Relaxed structures from a DFT study of these cases:
- H2 adsorbed on amorphous HfO2 with 6.7 OH per nm², carrying the product of O-H* + Ru(EtCp)2 → O-Ru(EtCp)* + EtCpH
- the reaction Ru(EtCp)* + H2 → RuH(EtCp)* + H* (with that H on an atom that held the fragment) on amorphous HfO2 with 6.7 OH per nm², carrying the product of O-H* + Ru(EtCp)2 → O-Ru(EtCp)* + EtCpH
- the reaction Ru(EtCp)* + H2 → RuH* + EtCpH on amorphous HfO2 with 6.7 OH per nm², carrying the product of O-H* + Ru(EtCp)2 → O-Ru(EtCp)* + EtCpH

They can include metastable forms and reference structures, such as a clean host or a free molecule. Learned potentials proposed many of the starting structures, and made any amorphous part.

A slab (H14Hf28O63Ru), relaxed in r2SCAN+rVV10 with the first 49 atoms held:
106
Lattice="11.0452 0 0 -0.3012 10.8186 0 0 0 30" pbc="T T F"
H 3.936 6.808 6
O 4.146 7.474 6.655
H 0.503 1.544 7.021
H 2.618 3.776 7.006
O 1.034 0.885 7.479
O 1.971 3.436 7.627
H 6.892 8.544 7.691
O 1.544 9.102 7.87
O 9.528 8.735 8.066
Hf 3.057 7.979 8.209
H 4.377 10.627 8.22
O 2.018 6.307 8.3
O 4.565 9.685 8.312
O 6.901 8.256 8.61
Hf -0.088 9.996 8.558
O 10.165 4.413 8.75
Hf 2.333 1.742 8.914
O 4.261 1.958 8.916
Hf 1.026 4.792 8.981
H 6.879 6.044 8.958
O 9.872 0.572 9.287
O 6.962 5.309 9.578
O 7.57 2.533 9.751
Hf 8.725 8.243 9.782
O 1.72 0.124 9.932
Hf 5.617 9.168 10.042
O 1.548 3.061 10.13
Hf 8.717 4.309 10.109
O 3.958 7.954 10.117
Hf 5.618 2.347 10.356
O 9.403 6.454 10.39
O 10.53 9.066 10.431
O 5.564 0.263 10.567
Hf 8.797 1.012 10.78
O 7.66 9.826 10.836
O 0.983 5.385 10.872
O 5.046 4.194 10.951
O 6.887 7.56 10.973
O 9.74 2.813 11.216
Hf 6.206 5.764 11.69
O 1.466 8.172 11.661
Hf 0.732 10.249 11.7
Hf -0.152 6.857 11.828
Hf 0.517 3.438 11.92
O 7.726 4.499 11.956
O 4.279 2.08 12.061
O 6.846 1.814 12.203
Hf 3.387 7.977 12.179
O 5.192 9.052 12.168
O 10.01 0.183 12.239
O 1.034 1.511 12.355
O 4.21 6.123 12.365
O 2.801 10.185 12.538
Hf 5.153 0.284 12.644
O 10.282 5.041 12.63
Hf 7.399 8.708 12.744
Hf 3.989 3.91 12.834
O 9.424 8.103 12.785
O 2.065 4.071 13.133
Hf 7.617 3.098 13.549
O 6.759 6.913 13.539
O 6.724 10.473 13.477
O 5.814 4.426 13.66
O 0.484 9.917 13.728
O 0.393 6.883 13.934
Hf 10.849 1.069 14.005
O 8.922 1.728 14.225
O -0.019 3.166 14.232
O 3.038 8.107 14.228
H 5.648 5.13 14.313
O 4.499 0.018 14.533
Hf 10.254 5.174 14.622
O 3.858 2.709 14.695
Hf 10.216 8.612 14.755
O 8.011 8.838 14.809
Hf 2.287 10.078 14.773
O 8.283 4.676 14.869
O 6.599 1.855 14.951
Hf 7.955 0.138 15.146
O 1.58 1.223 15.1
Hf 1.935 3.315 15.125
O 3.357 5.217 15.143
Hf 1.996 6.788 15.38
O 9.68 10.546 15.405
Hf 7.43 6.891 15.481
O 9.468 6.869 15.655
O 0.817 5.06 15.795
O 1.036 8.626 15.85
Hf 4.902 1.418 15.99
Ru 6.724 3.722 15.993
O 6.09 5.664 16.379
O 3.416 0.018 16.701
O 6.535 0.036 16.655
O 6.661 8.168 16.874
H 6.164 9.91 16.938
Hf 4.293 4.861 17.02
O 2.52 3.478 17.147
O 5.132 3.022 17.192
H 7.649 3.274 17.16
O 2.978 6.667 17.188
H 2.783 0.198 17.402
H 6.137 7.703 17.535
H 1.825 3.84 17.707
H 2.901 7.064 18.059
O 4.373 5.376 18.936
H 4.904 4.861 19.549

A slab (C7H22Hf28O63Ru), relaxed in r2SCAN+rVV10 with the first 49 atoms held:
121
Lattice="11.0452 0 0 -0.3012 10.8186 0 0 0 30" pbc="T T F"
H 3.936 6.808 6
O 4.146 7.474 6.655
H 0.503 1.544 7.021
H 2.618 3.776 7.006
O 1.034 0.885 7.479
O 1.971 3.436 7.627
H 6.892 8.544 7.691
O 1.544 9.102 7.87
O 9.528 8.735 8.066
Hf 3.057 7.979 8.209
H 4.377 10.627 8.22
O 2.018 6.307 8.3
O 4.565 9.685 8.312
O 6.901 8.256 8.61
Hf -0.088 9.996 8.558
O 10.165 4.413 8.75
Hf 2.333 1.742 8.914
O 4.261 1.958 8.916
Hf 1.026 4.792 8.981
H 6.879 6.044 8.958
O 9.872 0.572 9.287
O 6.962 5.309 9.578
O 7.57 2.533 9.751
Hf 8.725 8.243 9.782
O 1.72 0.124 9.932
Hf 5.617 9.168 10.042
O 1.548 3.061 10.13
Hf 8.717 4.309 10.109
O 3.958 7.954 10.117
Hf 5.618 2.347 10.356
O 9.403 6.454 10.39
O 10.53 9.066 10.431
O 5.564 0.263 10.567
Hf 8.797 1.012 10.78
O 7.66 9.826 10.836
O 0.983 5.385 10.872
O 5.046 4.194 10.951
O 6.887 7.56 10.973
O 9.74 2.813 11.216
Hf 6.206 5.764 11.69
O 1.466 8.172 11.661
Hf 0.732 10.249 11.7
Hf -0.152 6.857 11.828
Hf 0.517 3.438 11.92
O 7.726 4.499 11.956
O 4.279 2.08 12.061
O 6.846 1.814 12.203
Hf 3.387 7.977 12.179
O 5.192 9.052 12.168
O 9.981 0.167 12.242
O 1.006 1.492 12.357
O 4.188 6.121 12.352
O 2.792 10.181 12.534
Hf 5.117 0.288 12.629
O 10.293 5.041 12.577
Hf 4.042 3.958 12.842
O 9.398 8.095 12.799
Hf 7.368 8.707 12.764
O 2.067 4.011 13.158
O 6.726 6.892 13.481
O 6.674 10.483 13.525
Hf 7.523 3.15 13.558
O 5.822 4.268 13.625
O 0.45 9.911 13.73
O 0.394 6.879 13.918
Hf 10.773 1.058 13.978
O 8.839 1.705 14.233
O -0.079 3.152 14.197
O 3.017 8.132 14.246
O 4.436 0.138 14.519
Hf 10.268 5.167 14.555
O 8.323 4.741 14.712
Hf 10.157 8.599 14.752
Hf 2.253 10.09 14.764
O 3.847 2.777 14.871
O 7.937 8.758 14.852
H 5.887 4.682 15.011
O 1.517 1.224 15.101
Hf 1.879 3.289 15.101
O 3.317 5.274 15.107
Hf 7.894 0.144 15.178
O 6.643 2.041 15.277
Hf 7.444 6.652 15.364
Hf 1.948 6.804 15.382
O 9.614 10.521 15.387
O 9.473 6.838 15.632
O 0.791 5.032 15.791
O 0.994 8.629 15.858
O 6.048 5.042 15.968
Hf 4.857 1.436 16.055
O 6.08 10.696 16.6
H 9.932 2.754 16.725
O 3.071 10.783 16.704
H 5.89 9.772 16.833
Hf 4.183 4.764 16.912
O 6.578 7.54 16.916
Ru 7.12 3.318 17.183
O 2.418 3.536 17.177
O 2.819 6.506 17.246
H 2.742 0.075 17.421
O 5.005 2.941 17.4
H 9.262 5.282 17.415
H 9.068 0.229 17.522
C 9.223 3.045 17.491
H 1.699 4.076 17.532
H 6.037 7.061 17.566
C 8.861 4.371 17.84
H 2.947 7.008 18.053
C 8.474 2.126 18.319
C 8.74 0.666 18.473
O 4.865 5.735 18.54
H 7.831 0.143 18.775
C 7.875 4.309 18.888
H 5.514 5.217 19.024
H 10.784 0.92 19.158
C 7.643 2.925 19.173
H 7.462 5.166 19.401
C 9.867 0.424 19.481
H 9.771 10.176 19.579
H 6.937 2.534 19.893
H 9.601 0.817 20.464
